Relaxed surfaces of Ir3Os7Si10La10 (Pmm2)

Miller indices refer to the conventional cell with roughly a = 21.1 Å, b = 4.2 Å, c = 7.3 Å. A slab's termination, or an adsorbate's site, needn't be the most stable one. Unless it was free, the lattice is the bulk crystal's, which may come from another functional.

A (301) slab (9 Ir, 30 La, 21 Os and 30 Si atoms), relaxed in r2SCAN with the first 54 atoms held:
90
Lattice="4.2149 0 0 0 30.3827 0 0 0 33.0608" pbc="T T F"
Si 2.107 19.535 12.065
Os 0 7.558 12.231
La 0 10.691 12.329
La 2.107 14.086 12.65
Os 2.107 17.205 12.754
Si 0 5.216 12.88
Si 2.107 8.451 13.057
Os 0 26.834 13.264
La 0 29.971 13.319
La 2.107 2.971 13.684
Ir 2.107 6.104 13.731
Si 0 24.489 13.898
Si 2.107 27.724 14.089
Ir 0 15.761 14.265
La 0 18.889 14.33
La 2.107 22.246 14.688
Ir 2.107 25.372 14.755
Si 0 13.412 14.938
Si 2.107 16.648 15.12
Os 0 4.668 15.247
La 0 7.781 15.349
La 2.107 11.172 15.67
Os 2.107 14.304 15.764
Si 0 2.337 15.969
Si 2.107 5.525 16.106
Os 0 23.927 16.263
La 0 27.051 16.371
La 2.107 0.077 16.687
Os 2.107 3.201 16.801
Si 0 21.597 16.953
Si 2.107 24.785 17.125
Os 0 12.808 17.292
La 0 15.941 17.389
La 2.107 19.336 17.71
Os 2.107 22.455 17.815
Si 0 10.466 17.941
Si 2.107 13.701 18.117
Os 0 1.701 18.324
La 0 4.838 18.379
La 2.107 8.221 18.744
Ir 2.107 11.354 18.792
Si 0 29.739 18.959
Si 2.107 2.592 19.149
Ir 0 21.011 19.326
La 0 24.139 19.391
La 2.107 27.496 19.748
Ir 2.107 0.24 19.815
Si 0 18.662 19.999
Si 2.107 21.898 20.18
Os 0 9.918 20.307
La 0 13.031 20.41
La 2.107 16.422 20.73
Os 2.107 19.554 20.824
Si 0 7.587 21.029
Si 0 0.358 7.931
La 2.107 28.383 8.645
Si 0 19.389 8.814
Ir 2.107 0.91 8.871
La 2.107 17.082 9.628
Ir 2.107 19.996 9.722
Si 0 8.752 9.938
La 0 2.566 9.963
Os 0 29.907 10.296
La 2.107 6.311 10.517
La 0 21.677 10.761
Os 2.107 9.191 10.872
Si 0 27.531 10.9
Si 2.107 0.346 11.202
Os 0 18.688 11.235
La 2.107 25.273 11.629
Os 2.107 28.346 11.744
Si 0 16.352 11.894
Si 2.107 10.756 21.154
Os 0 29.175 21.321
La 0 1.874 21.412
Os 2.107 8.435 21.824
Si 0 26.794 21.877
Os 0 17.922 22.184
Si 2.107 29.992 22.191
La 0 20.81 22.536
La 2.107 5.375 22.628
Os 2.107 27.625 22.774
Si 2.107 18.369 23.118
La 2.107 24.59 23.141
Os 0 7.118 23.36
La 0 9.972 23.487
Ir 0 26.255 24.213
Si 2.107 7.793 24.28
La 0 29.162 24.438
Si 2.107 26.821 25.149

A (112) slab (12 Ir, 40 La, 28 Os and 40 Si atoms), relaxed in r2SCAN with the first 52 atoms held:
120
Lattice="11.1459 0 0 3.1878 21.2645 0 0 0 28.3939" pbc="T T F"
Si 3.971 7.345 11.823
La 9.627 7.36 11.922
La 6.284 13.7 12.102
Si 11.913 13.689 12.166
Os 1.583 7.261 12.277
Os 3.181 17.94 12.288
Si 3.971 11.536 12.371
La 9.627 11.496 12.463
La 6.283 17.859 12.646
Si 11.937 17.856 12.74
Os 11.139 0.82 12.83
Os 12.729 11.5 12.832
Si 3.965 15.727 12.913
La 9.621 15.722 13.008
La 3.096 0.807 13.196
Si 8.75 0.786 13.288
Ir 11.124 5.014 13.361
Os 12.722 15.643 13.365
Si 3.992 19.891 13.489
La 9.622 19.882 13.554
La 3.096 4.966 13.741
Si 8.725 4.96 13.806
Os 11.15 9.2 13.938
Ir 12.739 19.833 13.932
Si 0.777 2.798 14.003
La 6.433 2.779 14.096
La 3.086 9.155 14.277
Si 8.772 9.139 14.406
Os 9.534 2.763 14.461
Ir 11.124 13.393 14.456
Si 11.929 6.988 14.558
La 6.439 7.003 14.656
La 3.096 13.342 14.837
Si 8.725 13.331 14.9
Os 9.541 6.904 15.011
Os 11.139 17.583 15.022
Si 11.929 11.178 15.106
La 6.439 11.138 15.197
La 3.096 17.501 15.38
Si 8.75 17.498 15.474
Os 7.951 0.463 15.564
Os 9.541 11.142 15.566
Si 11.923 15.37 15.647
La 6.433 15.364 15.742
La 11.054 0.449 15.931
Si 5.562 0.428 16.022
Ir 7.936 4.657 16.095
Os 9.534 15.285 16.099
Si 11.951 19.533 16.223
La 6.434 19.525 16.288
Si 5.537 4.602 16.54
La 11.054 4.608 16.475
Si 4.232 1.437 7.881
La 5.305 20.357 8.143
Si 4.07 5.626 8.311
La 1.846 3.417 8.616
Ir 8.017 20.548 8.753
Si 4.072 9.833 8.867
Os 4.664 3.448 9.111
La 1.815 7.698 9.15
La 9.261 18.147 9.321
Os 4.609 7.59 9.553
Si 4.306 14.013 9.57
La 1.836 11.826 9.712
Os 6.464 18.189 9.84
La 6.302 1.259 10.012
Si 4.017 18.188 10.016
Os 4.684 11.764 10.143
Os 3.207 1.153 10.178
La 6.313 5.458 10.216
Si 7.229 16.002 10.297
La 12.911 16.042 10.282
Si 0.813 1.135 10.557
Ir 3.184 5.34 10.693
Os 4.883 16.007 10.658
La 6.292 9.629 10.776
La 12.847 20.211 10.808
Si 7.217 20.228 10.959
Si 11.925 5.319 11.076
Os 3.19 9.546 11.232
Ir 4.755 20.184 11.202
Si 3.977 3.13 11.384
La 9.653 3.143 11.378
Os 1.558 3.122 11.724
Si 11.968 9.49 11.679
Ir 3.18 13.766 11.741
Ir 9.537 19.462 16.648
Si 8.733 2.446 16.734
Os 7.984 8.845 16.68
Si 5.566 8.809 17.016
La 10.998 8.794 17.01
Os 6.352 2.415 17.168
Ir 7.954 13.04 17.186
Si 8.72 6.625 17.293
Si 5.494 12.997 17.42
La 3.251 2.291 17.544
La 11.011 13.015 17.581
Os 6.321 6.587 17.679
Os 7.834 17.22 17.73
Si 8.713 10.835 17.843
La 3.248 6.571 18.043
Si 5.488 17.227 18.09
La 10.946 17.186 18.108
Os 4.84 0.198 18.247
Os 6.31 10.806 18.22
La 3.218 10.719 18.307
Si 8.691 15.036 18.37
Os 6.243 15.037 18.544
La 7.715 0.118 18.676
Ir 4.915 4.331 18.818
Si 8.414 19.213 18.825
La 3.446 15.096 19.074
La 7.763 4.275 19.206
Os 4.828 8.503 19.275
Si 5.464 2.115 19.516
Ir 4.667 12.682 19.615
La 7.662 8.52 19.746
Si 5.432 6.312 20.025
La 7.389 12.866 20.239
Si 5.235 10.528 20.492

A (601) slab (12 Ir, 40 La, 28 Os and 40 Si atoms), relaxed in r2SCAN with the first 58 atoms held:
120
Lattice="4.2149 0 0 0 48.5664 0 0 0 29.9569" pbc="T T F"
Si 2.107 33.967 12.038
Ir 2.107 0.143 12.129
Os 0 24.43 12.135
Si 0 39.241 12.231
La 2.107 5.579 12.374
La 0 10.63 12.494
Si 2.107 25.536 12.64
Os 0 16.058 12.737
Os 2.107 40.325 12.782
Si 0 30.836 12.877
La 2.107 45.718 13.043
La 0 2.242 13.14
Si 2.107 17.141 13.285
Os 0 7.633 13.422
Os 2.107 31.942 13.381
Si 0 22.408 13.484
La 2.107 37.33 13.658
La 0 42.418 13.752
Si 2.107 8.737 13.927
Ir 2.107 23.517 14.014
Os 0 47.808 14.014
Si 0 14.07 14.151
La 2.107 28.937 14.272
La 0 34.005 14.414
Si 2.107 0.325 14.565
Os 2.107 15.15 14.672
Ir 0 39.426 14.668
Si 0 5.605 14.757
La 2.107 20.527 14.948
La 0 25.616 15.027
Si 2.107 40.536 15.203
Ir 2.107 6.711 15.295
Os 0 30.999 15.301
Si 0 45.81 15.397
La 2.107 12.148 15.54
La 0 17.199 15.659
Si 2.107 32.105 15.806
Os 0 22.627 15.902
Os 2.107 46.894 15.948
Si 0 37.405 16.042
La 2.107 3.721 16.208
La 0 8.811 16.306
Si 2.107 23.709 16.451
Os 2.107 38.511 16.547
Os 0 14.202 16.588
Si 0 28.976 16.649
La 2.107 43.898 16.824
La 0 0.42 16.918
Si 2.107 15.306 17.093
Os 0 5.81 17.18
Ir 2.107 30.086 17.18
Si 0 20.639 17.317
La 2.107 35.506 17.437
La 0 40.574 17.579
Si 2.107 6.894 17.73
Os 2.107 21.719 17.838
Ir 0 45.995 17.834
Si 0 12.174 17.923
Si 0 1.439 7.812
La 2.107 8.427 8.448
Si 0 41.383 8.403
Os 2.107 2.261 8.579
La 0 4.177 8.857
Si 0 32.723 8.968
Ir 2.107 42.198 9.123
La 2.107 48.005 9.06
Si 0 24.388 9.586
Os 2.107 33.592 9.691
La 0 44.103 9.652
Os 0 9.653 9.834
La 2.107 39.365 9.809
La 0 35.515 9.919
Si 2.107 10.749 10.218
Si 0 16.088 10.23
Os 0 1.256 10.35
Os 2.107 25.262 10.287
La 2.107 30.87 10.39
La 0 27.157 10.588
Si 2.107 2.323 10.938
Ir 2.107 16.91 10.925
Os 0 41.323 10.918
Si 0 7.501 10.963
La 2.107 22.512 10.983
Os 2.107 8.542 11.523
La 2.107 14.04 11.502
La 0 18.822 11.506
Ir 0 32.866 11.544
Si 2.107 42.401 11.509
Si 0 47.669 11.542
Ir 2.107 13.27 18.42
Si 2.107 47.042 18.414
Si 0 3.736 18.453
La 0 32.105 18.503
Os 0 37.593 18.46
La 2.107 27.378 18.73
Os 2.107 4.815 19.044
La 0 23.629 18.965
Os 0 29.28 18.995
Si 2.107 38.671 18.99
Si 0 43.831 19.039
La 2.107 19.002 19.407
La 0 15.268 19.57
Os 2.107 44.904 19.618
Os 0 20.888 19.681
Si 2.107 30.153 19.724
Si 0 35.423 19.765
La 2.107 10.618 20.039
Ir 2.107 36.511 20.131
La 0 6.773 20.156
La 2.107 2.037 20.308
Os 0 12.538 20.271
Si 2.107 21.775 20.383
Ir 0 3.943 20.839
La 0 46.744 20.9
Si 2.107 13.409 20.993
La 2.107 42.029 21.126
La 0 37.898 21.429
Os 0 43.939 21.403
Si 2.107 4.758 21.558
Si 2.107 44.771 22.162

A (213) slab (15 Ir, 50 La, 35 Os and 50 Si atoms), relaxed in r2SCAN with the first 66 atoms held:
150
Lattice="14.5965 0 0 -7.2939 21.5014 0 0 0 28.0339" pbc="T T F"
Si -0.596 8.888 11.883
Os 1.829 8.891 11.869
La 0.662 19.625 11.95
La 4.799 4.567 11.955
Os 3.637 15.295 12.044
Si 6.07 15.32 12.05
Si 10.333 0.217 12.268
Os 12.765 0.193 12.264
La -2.986 10.919 12.364
La 8.449 17.376 12.365
Os -0.008 6.593 12.463
Si 2.424 6.617 12.467
Si -0.631 13.04 12.649
Ir 1.809 13.041 12.662
La 7.955 2.24 12.769
La 4.79 8.711 12.768
Ir 3.65 19.437 12.894
Si 6.091 19.434 12.908
Si 10.314 4.348 13.06
Ir 12.754 4.342 13.072
La 1.147 0.041 13.197
La -2.99 15.098 13.191
Os -0.008 10.785 13.301
Si 2.424 10.761 13.294
Si -0.613 17.158 13.505
Os 1.82 17.183 13.51
La 7.96 6.416 13.612
La 4.799 12.851 13.609
Os 10.931 2.086 13.7
Si 13.364 2.061 13.696
Os -1.823 8.479 13.933
Si 10.349 8.476 13.947
La 1.147 4.154 14.02
La -2.989 19.213 14.014
Os -0.014 14.882 14.109
Si 2.419 14.907 14.114
Si -0.613 21.306 14.333
Os 1.82 21.282 14.328
La 7.96 10.506 14.429
La 4.798 16.964 14.43
Si -1.228 6.204 14.531
Os 10.937 6.18 14.528
Si -4.283 12.627 14.714
Ir -1.842 12.629 14.727
La 4.304 1.827 14.834
La 1.139 8.299 14.833
Ir -0.001 19.024 14.959
Si 2.44 19.022 14.973
Si 6.663 3.936 15.125
Ir 9.103 3.93 15.137
La 7.955 14.686 15.255
La 4.798 21.13 15.262
Si -1.228 10.349 15.359
Os 10.937 10.372 15.365
Si -4.264 16.746 15.569
Os -1.831 16.77 15.575
La 4.308 6.004 15.677
La 1.147 12.438 15.674
Si 9.713 1.649 15.761
Os 7.28 1.674 15.765
Si 6.698 8.063 16.012
Os 9.123 8.066 15.998
La 12.092 3.742 16.084
La 7.956 18.801 16.079
Os -3.665 14.47 16.174
Si -1.232 14.495 16.179
La -6.251 20.212 7.952
Si 3.287 0.946 8.241
La 4.76 11.413 8.287
Si 6.853 13.812 8.643
La 0.876 2.96 8.686
Ir -3.677 20.221 9.048
La 4.387 15.866 9.092
Si 3.335 5.076 9.166
Os 7.23 11.566 9.401
Si 6.684 17.961 9.372
La 0.786 7.168 9.528
La -2.619 17.76 9.615
Os 3.569 2.794 9.729
Os -5.479 17.883 9.657
Si 3.053 9.276 9.821
La 4.33 20.03 9.907
La 8.321 9.136 10.047
Si -4.854 15.654 10.033
Os 7.354 15.695 9.987
Os 5.49 9.181 10.078
Si 13.977 0.625 10.196
Os 1.809 0.575 10.27
La 0.685 11.338 10.327
Os 3.751 7.006 10.449
Si 6.125 6.949 10.531
Si 2.999 13.461 10.582
Ir 5.433 13.451 10.602
La 4.935 0.566 10.682
La 11.602 2.648 10.731
Ir 7.25 19.844 10.819
Si -0.634 4.759 10.987
Si -4.885 19.809 11.036
Ir 1.822 4.737 11.068
La 0.649 15.498 11.143
Os 3.603 11.203 11.203
La 8.502 13.141 11.224
Si 6.034 11.154 11.405
Si 3.031 17.564 11.435
Os 5.453 17.596 11.426
Os -0.037 2.507 11.613
La 11.612 6.807 11.563
Si 2.388 2.434 11.757
Si -4.227 20.932 16.274
Os -1.804 20.861 16.418
La 1.143 16.565 16.477
Os 7.301 5.771 16.613
Si 9.726 5.799 16.602
Si 6.711 12.242 16.63
La 4.292 10.185 16.758
Ir 9.144 12.209 16.813
La -2.503 7.898 16.885
Si 3.036 3.56 16.989
Ir -3.661 18.629 16.963
Si -1.206 18.608 17.048
Ir 5.496 3.526 17.212
La 0.511 1.294 17.329
La 1.15 20.721 17.303
Si 9.734 9.932 17.43
Os 7.299 9.956 17.416
Si 6.655 16.428 17.524
Os 9.024 16.358 17.592
La -2.521 12.033 17.71
Si 6.068 1.243 17.834
Os 3.638 1.294 17.759
Si 2.993 7.719 17.997
Os 7.284 14.199 17.979
La 4.456 14.317 17.983
La 8.419 3.343 18.124
Os 5.379 7.676 18.055
Si 9.722 14.103 18.245
Os -5.416 20.572 18.297
Os 3.619 5.486 18.373
La 0.756 5.613 18.384
La -2.615 16.201 18.52
Ir 5.524 11.845 18.638
Si 6.054 5.411 18.657
La 8.352 7.553 18.934
Si -5.172 18.293 18.868
Ir 1.81 3.146 18.963
La -2.721 20.41 19.34
Si 5.89 9.587 19.371
La 8.096 11.879 19.703
Si 2.15 0.923 19.779
La 4.377 3.167 20.078

A (401) slab (9 Ir, 30 La, 21 Os and 30 Si atoms), relaxed in r2SCAN with the first 46 atoms held:
90
Lattice="4.2149 0 0 0 35.9902 0 0 0 30.7591" pbc="T T F"
Si 0 7.105 12.092
La 2.107 32.634 12.311
La 0 29.214 12.478
Si 2.107 18.739 12.702
Ir 2.107 8.104 12.809
Os 0 26.106 12.81
Si 0 15.509 12.977
La 2.107 4.996 13.203
La 0 1.595 13.317
Si 2.107 27.077 13.543
Os 2.107 16.509 13.669
Os 0 34.472 13.704
Si 0 23.897 13.821
La 2.107 13.394 14.016
La 0 9.992 14.176
Si 2.107 35.47 14.395
Os 0 6.895 14.512
Os 2.107 24.867 14.553
Si 0 32.24 14.662
La 2.107 21.764 14.889
La 0 18.358 15.048
Si 2.107 7.865 15.242
Os 0 15.243 15.392
Ir 2.107 33.235 15.386
Si 0 4.69 15.554
La 2.107 30.13 15.759
La 0 26.756 15.877
Si 2.107 16.243 16.084
Os 2.107 5.661 16.257
Ir 0 23.65 16.252
Si 0 13.015 16.364
La 2.107 2.553 16.583
La 0 35.124 16.75
Si 2.107 24.648 16.974
Ir 2.107 14.014 17.081
Os 0 32.016 17.082
Si 0 21.418 17.249
La 2.107 10.906 17.475
La 0 7.505 17.589
Si 2.107 32.986 17.815
Os 2.107 22.418 17.941
Os 0 4.391 17.976
Si 0 29.806 18.093
La 2.107 19.304 18.288
La 0 15.901 18.448
Si 2.107 5.389 18.667
Si 0 1.498 7.862
Ir 2.107 2.189 8.704
Si 0 9.853 8.717
La 2.107 35.27 8.932
La 0 3.982 9.53
Si 0 18.114 9.465
Os 2.107 10.584 9.584
La 2.107 7.752 9.676
La 0 12.396 10.161
Os 0 1.054 10.33
Os 2.107 18.831 10.336
Si 0 26.923 10.396
La 2.107 16.017 10.533
La 0 20.677 10.936
Si 2.107 1.998 11.101
Os 0 9.412 11.224
Ir 2.107 27.474 11.256
Si 0 34.784 11.278
La 2.107 24.521 11.381
Si 2.107 10.4 11.956
Ir 0 17.745 12.018
Os 2.107 35.715 11.987
Si 0 2.101 18.821
Os 0 12.83 18.777
Os 2.107 30.754 18.8
Si 2.107 13.737 19.512
Os 0 20.995 19.516
La 0 23.9 19.46
Ir 2.107 3.101 19.564
La 2.107 27.804 19.581
Si 0 10.54 19.689
La 0 32.503 20.188
Os 2.107 11.487 20.426
Si 2.107 21.56 20.379
Ir 0 29.598 20.454
La 2.107 0.18 20.664
La 0 4.823 21.099
Os 0 2.018 21.212
Si 2.107 30.282 21.286
La 2.107 8.531 21.596
La 0 13.202 21.915
Si 2.107 2.739 22.105
Os 0 10.355 22.075
Si 2.107 11.126 22.927

A (401) slab (15 Ir, 50 La, 35 Os and 50 Si atoms), relaxed in r2SCAN with the first 46 atoms held:
150
Lattice="4.2149 0 0 0 35.9902 0 0 0 39.3029" pbc="T T F"
Si 0 13.015 16.364
La 2.107 2.553 16.583
La 0 35.124 16.75
Si 2.107 24.648 16.974
Ir 2.107 14.014 17.081
Os 0 32.016 17.082
Si 0 21.418 17.249
La 2.107 10.906 17.475
La 0 7.505 17.589
Si 2.107 32.986 17.815
Os 2.107 22.418 17.941
Os 0 4.391 17.976
Si 0 29.806 18.093
La 2.107 19.304 18.288
La 0 15.901 18.448
Si 2.107 5.389 18.667
Os 0 12.805 18.784
Os 2.107 30.776 18.825
Si 0 2.159 18.934
La 2.107 27.673 19.161
La 0 24.267 19.32
Si 2.107 13.774 19.514
Ir 2.107 3.154 19.658
Os 0 21.152 19.664
Si 0 10.599 19.826
La 2.107 0.049 20.03
La 0 32.666 20.149
Si 2.107 22.152 20.355
Os 2.107 11.571 20.529
Ir 0 29.559 20.524
Si 0 18.924 20.636
La 2.107 8.462 20.855
La 0 5.043 21.022
Si 2.107 30.558 21.246
Os 0 1.935 21.354
Ir 2.107 19.923 21.353
Si 0 27.328 21.521
La 2.107 16.815 21.747
La 0 13.414 21.861
Si 2.107 2.905 22.087
Os 0 10.3 22.248
Os 2.107 28.328 22.212
Si 0 35.716 22.364
La 2.107 25.213 22.56
La 0 21.811 22.719
Si 2.107 11.298 22.939
Si 0 1.667 7.985
Ir 2.107 2.377 8.836
Si 0 10.087 8.861
La 2.107 35.465 8.98
La 0 4.172 9.601
Si 0 18.351 9.648
La 2.107 7.979 9.729
Os 2.107 10.823 9.751
La 0 12.639 10.265
Os 0 1.23 10.449
Si 0 26.809 10.52
La 2.107 16.257 10.586
Os 2.107 19.065 10.559
La 0 20.899 11.105
Si 2.107 2.147 11.238
Si 0 34.938 11.307
Os 0 9.599 11.353
Ir 2.107 27.499 11.385
La 2.107 24.6 11.479
Si 0 7.274 12.085
Si 2.107 10.523 12.117
Os 2.107 35.842 12.058
Ir 0 17.935 12.177
La 0 29.275 12.212
La 2.107 32.783 12.284
Ir 2.107 8.187 12.875
Si 2.107 18.895 12.95
Si 0 15.635 12.988
Os 0 26.302 12.978
La 2.107 5.065 13.137
La 0 1.668 13.49
Os 2.107 16.582 13.727
Os 0 34.497 13.716
Si 0 24.008 13.812
Si 2.107 27.221 13.776
La 2.107 13.437 13.94
La 0 10.048 14.351
Si 2.107 35.486 14.445
Os 0 6.905 14.504
Os 2.107 24.929 14.588
Si 0 32.247 14.64
La 2.107 21.807 14.816
La 0 18.408 15.197
Si 2.107 7.852 15.272
Os 0 15.246 15.393
Ir 2.107 33.234 15.38
Si 0 4.691 15.535
La 2.107 30.128 15.728
La 0 26.799 16.015
Si 2.107 16.232 16.106
Os 2.107 5.651 16.247
Ir 0 23.652 16.243
Os 2.107 0.695 23.11
Os 0 18.723 23.068
Si 0 8.076 23.181
La 2.107 33.539 23.288
La 0 30.184 23.65
Si 2.107 19.681 23.813
Ir 2.107 9.055 23.93
Os 0 27.054 23.935
La 2.107 5.904 24.143
Si 0 16.523 24.081
La 0 2.538 24.473
Si 2.107 28.04 24.645
Os 2.107 17.474 24.812
Si 0 24.805 24.84
Ir 0 35.411 24.755
La 2.107 14.313 24.971
La 0 10.897 25.363
Si 2.107 0.344 25.537
Si 0 33.079 25.527
Os 0 7.763 25.57
Ir 2.107 25.788 25.599
La 2.107 22.641 25.831
La 0 19.261 26.242
Os 2.107 34.012 26.286
Si 0 5.467 26.379
Si 2.107 8.682 26.352
Os 0 16.123 26.464
La 0 27.54 27.003
Os 2.107 6.387 27.175
Si 0 13.803 27.222
Si 2.107 17.057 27.207
Os 0 24.506 27.237
La 2.107 30.983 27.364
Os 0 32.795 27.895
La 0 35.639 27.899
La 2.107 3.415 27.959
Ir 2.107 14.752 27.998
Si 2.107 25.382 28.018
Si 0 22.197 28.077
La 0 8.09 28.683
Ir 0 5.197 28.77
Os 2.107 23.104 28.833
Si 2.107 33.531 28.78
La 2.107 11.785 29.077
Si 2.107 5.887 29.635
Os 0 13.618 29.613
La 0 16.432 29.596
La 2.107 20.112 30.028
La 0 24.797 30.377
Si 2.107 14.335 30.524
Os 0 21.938 30.461
Si 2.107 22.713 31.327

A (401) slab (9 Ir, 30 La, 21 Os and 30 Si atoms), relaxed in r2SCAN with the first 46 atoms held:
90
Lattice="4.2149 0 0 0 35.9902 0 0 0 30.7677" pbc="T T F"
Si 0 2.159 12.092
La 2.107 27.673 12.319
La 0 24.267 12.478
Si 2.107 13.774 12.672
Ir 2.107 3.154 12.816
Os 0 21.152 12.822
Si 0 10.599 12.985
La 2.107 0.049 13.189
La 0 32.666 13.307
Si 2.107 22.152 13.514
Os 2.107 11.571 13.687
Ir 0 29.559 13.682
Si 0 18.924 13.794
La 2.107 8.462 14.013
La 0 5.043 14.18
Si 2.107 30.558 14.404
Os 0 1.935 14.512
Ir 2.107 19.923 14.511
Si 0 27.328 14.679
La 2.107 16.815 14.905
La 0 13.414 15.019
Si 2.107 2.905 15.245
Os 0 10.3 15.406
Os 2.107 28.328 15.371
Si 0 35.716 15.523
La 2.107 25.213 15.718
La 0 21.811 15.878
Si 2.107 11.298 16.097
Os 0 18.714 16.214
Os 2.107 0.696 16.255
Si 0 8.069 16.364
La 2.107 33.583 16.591
La 0 30.177 16.75
Si 2.107 19.683 16.944
Ir 2.107 9.063 17.088
Os 0 27.061 17.094
Si 0 16.509 17.256
La 2.107 5.958 17.46
La 0 2.585 17.579
Si 2.107 28.062 17.785
Os 2.107 17.48 17.959
Ir 0 35.469 17.954
Si 0 24.833 18.066
La 2.107 14.372 18.285
La 0 10.952 18.452
Si 2.107 0.477 18.676
Si 0 32.501 7.857
Si 0 4.879 8.717
Ir 2.107 33.203 8.697
La 2.107 30.293 8.915
Si 0 13.301 9.479
La 0 35 9.503
Os 2.107 5.621 9.582
La 2.107 2.792 9.682
La 0 7.438 10.132
Ir 2.107 13.982 10.31
Os 0 32.076 10.328
Si 0 22.015 10.381
La 2.107 11.078 10.593
Si 2.107 33.024 11.093
Os 0 4.464 11.232
La 0 15.774 11.196
Os 2.107 22.571 11.245
Si 0 29.818 11.245
La 2.107 19.675 11.301
Si 2.107 5.453 11.957
Os 0 12.827 11.964
Os 2.107 30.75 11.987
Ir 2.107 25.826 18.748
Os 0 7.87 18.781
Si 0 33.171 18.812
La 0 18.972 19.443
Si 2.107 8.802 19.524
Os 0 16.054 19.526
Os 2.107 34.162 19.54
Si 0 5.595 19.673
La 2.107 22.885 19.805
La 0 27.547 20.229
Os 2.107 6.543 20.439
Si 2.107 16.62 20.388
Os 0 24.727 20.428
La 2.107 31.187 20.614
La 0 35.828 21.087
Os 0 32.998 21.186
La 2.107 3.617 21.26
Si 2.107 25.438 21.301
La 0 8.323 21.854
Ir 0 5.415 22.069
Si 2.107 33.733 22.052
Si 2.107 6.115 22.91

A (401) slab (15 Ir, 50 La, 35 Os and 50 Si atoms), relaxed in r2SCAN with the first 46 atoms held:
150
Lattice="4.2149 0 0 0 35.9902 0 0 0 39.3116" pbc="T T F"
Si 0 8.069 16.364
La 2.107 33.583 16.591
La 0 30.177 16.75
Si 2.107 19.683 16.944
Ir 2.107 9.063 17.088
Os 0 27.061 17.094
Si 0 16.509 17.256
La 2.107 5.958 17.46
La 0 2.585 17.579
Si 2.107 28.062 17.785
Os 2.107 17.48 17.959
Ir 0 35.469 17.954
Si 0 24.833 18.066
La 2.107 14.372 18.285
La 0 10.952 18.452
Si 2.107 0.477 18.676
Os 0 7.844 18.784
Ir 2.107 25.833 18.783
Si 0 33.237 18.951
La 2.107 22.724 19.177
La 0 19.323 19.291
Si 2.107 8.815 19.517
Os 2.107 34.237 19.642
Os 0 16.21 19.678
Si 0 5.635 19.794
La 2.107 31.122 19.99
La 0 27.72 20.15
Si 2.107 17.207 20.369
Os 2.107 6.605 20.527
Os 0 24.624 20.485
Si 0 13.978 20.636
La 2.107 3.502 20.863
La 0 0.096 21.021
Si 2.107 25.593 21.216
Ir 2.107 14.973 21.36
Os 0 32.971 21.366
Si 0 22.418 21.528
La 2.107 11.868 21.732
La 0 8.494 21.851
Si 2.107 33.971 22.057
Ir 0 5.388 22.226
Os 2.107 23.39 22.231
Si 0 30.743 22.338
La 2.107 20.281 22.557
La 0 16.862 22.724
Si 2.107 6.386 22.948
Si 0 32.623 7.961
Ir 2.107 33.347 8.804
Si 0 5.111 8.857
La 2.107 30.447 8.961
La 0 35.151 9.55
La 2.107 3.008 9.734
Os 2.107 5.854 9.743
Si 0 13.533 9.681
La 0 7.676 10.234
Os 0 32.223 10.432
Ir 2.107 14.215 10.545
Si 0 21.855 10.525
La 2.107 11.319 10.65
Si 2.107 33.159 11.208
Si 0 29.955 11.283
Os 0 4.645 11.354
La 0 15.992 11.373
La 2.107 19.749 11.409
Os 2.107 22.595 11.408
La 0 24.409 11.929
Si 0 2.323 12.089
Si 2.107 5.572 12.112
Os 0 13.021 12.137
Os 2.107 30.869 12.054
La 2.107 27.811 12.324
Ir 2.107 3.236 12.879
Si 2.107 13.938 12.937
Si 0 10.721 12.989
Os 0 21.38 13.018
La 2.107 0.114 13.116
La 0 32.738 13.462
Os 2.107 11.643 13.74
Ir 0 29.596 13.705
Si 0 19.059 13.772
Si 2.107 22.312 13.779
La 2.107 8.504 13.937
La 0 5.098 14.347
Os 0 1.947 14.505
Si 2.107 30.586 14.458
Ir 2.107 19.981 14.55
Si 0 27.349 14.667
La 2.107 16.864 14.855
La 0 13.464 15.176
Si 2.107 2.896 15.274
Os 0 10.302 15.4
Os 2.107 28.336 15.373
Si 0 35.721 15.5
La 2.107 25.207 15.658
La 0 21.853 16.021
Si 2.107 11.284 16.118
Os 2.107 0.687 16.246
Os 0 18.715 16.2
Os 0 13.764 23.066
Ir 2.107 31.736 23.063
Si 0 3.167 23.201
La 2.107 28.583 23.291
La 0 25.234 23.632
Si 2.107 14.72 23.811
Os 2.107 4.153 23.914
Os 0 22.11 23.947
Si 0 11.556 24.038
La 2.107 0.99 24.107
La 0 33.558 24.505
Si 2.107 23.093 24.653
Os 0 30.456 24.716
Os 2.107 12.505 24.808
Si 0 19.856 24.854
La 2.107 9.355 24.965
La 0 5.961 25.372
Si 0 28.142 25.527
Si 2.107 31.343 25.491
Os 0 2.812 25.579
Ir 2.107 20.842 25.608
La 2.107 17.702 25.847
La 0 14.338 26.197
Si 2.107 3.758 26.317
Os 2.107 29.045 26.296
Si 0 0.496 26.353
Ir 0 11.217 26.434
La 0 22.627 26.991
Ir 2.107 1.457 27.127
Si 0 8.881 27.199
Si 2.107 12.13 27.224
Os 0 19.567 27.257
La 2.107 26.03 27.415
Os 0 27.844 27.906
La 0 30.688 27.865
Os 2.107 9.808 27.959
Si 2.107 20.482 28.028
Si 0 17.278 28.103
La 2.107 34.486 28.199
Os 0 0.328 28.745
La 0 3.137 28.717
Si 2.107 28.595 28.788
Os 2.107 18.213 28.878
La 2.107 6.778 29.061
Os 0 8.595 29.568
La 0 11.441 29.578
Si 2.107 1.041 29.655
La 2.107 15.285 29.759
La 0 19.987 30.351
Si 2.107 9.335 30.454
Ir 0 17.089 30.507
Si 2.107 17.812 31.35
